Relaxed structures: R-3m KBiS2(10-14) on Fm-3m NaBr(100)

1 cell of KBiS2(10-14) on 2 of NaBr(100), with [1-210] along [011]; the film is strained by +1.4% and −4.8% in the plane and +0.8% along its normal. The learned potential PET-MAD placed the film on the substrate, for up to three pairs of terminations. DFT then relaxed up to 6 Å on each side of the interface, with the rest of the substrate held and the rest of the film rigid, and the same atoms of each slab alone.

The interface (7 Bi, 14 Br, 7 K, 14 Na and 14 S atoms), relaxed in r2SCAN+rVV10:
56
Lattice="4.165 0 0 0 8.3299 0 0 0 53.76" pbc="T T F"
Br 2.084 2.077 7.342
Br 2.084 6.242 7.342
Na 0.003 4.162 7.471
Na 0.003 8.327 7.471
Na 2.091 2.085 10.333
Na 2.091 6.25 10.333
Br 0 4.162 10.37
Br 0 8.327 10.37
Na 0 0 13.303
Br 2.083 2.083 13.303
Na 0 4.165 13.303
Br 2.083 6.247 13.303
Br 0 0 16.248
Na 2.083 2.083 16.248
Br 0 4.165 16.248
Na 2.083 6.247 16.248
Na 0 0 19.193
Br 2.083 2.083 19.193
Na 0 4.165 19.193
Br 2.083 6.247 19.193
Na 2.085 2.098 22.119
Br 0.002 4.172 22.141
Na 2.085 6.259 22.123
Br 0.002 0.022 22.153
Br 2.085 6.253 25.01
Br 2.085 2.14 25.056
Na 0.003 0.017 25.174
Na 0.003 4.201 25.167
S 0.003 0.176 28.038
Bi 2.082 1.978 28.246
K 2.087 6.237 28.156
S 0.004 3.979 28.29
S 2.084 1.982 30.924
Bi 0.002 3.939 31.071
K 0.002 8.056 31.143
S 2.084 5.802 31.294
S 0.003 3.778 33.969
K 2.085 1.525 34.135
Bi 2.084 5.689 34.134
S 0.003 7.6 34.301
S 2.085 5.613 36.983
K 0.003 3.361 37.15
Bi 0.002 7.524 37.148
S 2.085 1.105 37.315
S 0.003 7.448 39.998
Bi 2.084 1.03 40.163
K 2.085 5.196 40.164
S 0.003 2.94 40.33
S 2.088 0.903 43.048
K 0.009 6.995 43.163
Bi 0.005 2.739 43.291
S 2.09 4.741 43.45
S 0.009 2.707 45.965
Bi 2.073 4.777 46.06
S 0.005 6.541 46.245
K 2.092 0.487 46.416

The strained slab of R-3m KBiS2(10-14) alone (7 Bi, 7 K and 14 S atoms), relaxed in r2SCAN+rVV10:
28
Lattice="4.165 0 0 0 8.3299 0 0 0 32" pbc="T T F"
K 2.099 6.248 6.77
S 0.01 0.205 6.897
Bi 2.052 1.979 7.096
S 0.016 4.017 7.19
S 2.084 2 9.707
Bi 0.003 4 9.877
K 0.003 8.076 9.974
S 2.087 5.835 10.096
S 0.003 3.797 12.817
K 2.085 1.544 12.983
Bi 2.084 5.708 12.982
S 0.003 7.618 13.149
S 2.085 5.632 15.831
K 0.003 3.379 15.997
Bi 0.002 7.543 15.996
S 2.085 1.124 16.163
S 0.003 7.467 18.845
Bi 2.084 1.048 19.011
K 2.085 5.215 19.012
S 0.003 2.959 19.177
S 2.088 0.922 21.896
K 0.009 7.014 22.011
Bi 0.005 2.758 22.138
S 2.09 4.76 22.298
S 0.009 2.725 24.812
Bi 2.073 4.796 24.908
S 0.005 6.559 25.093
K 2.092 0.505 25.264
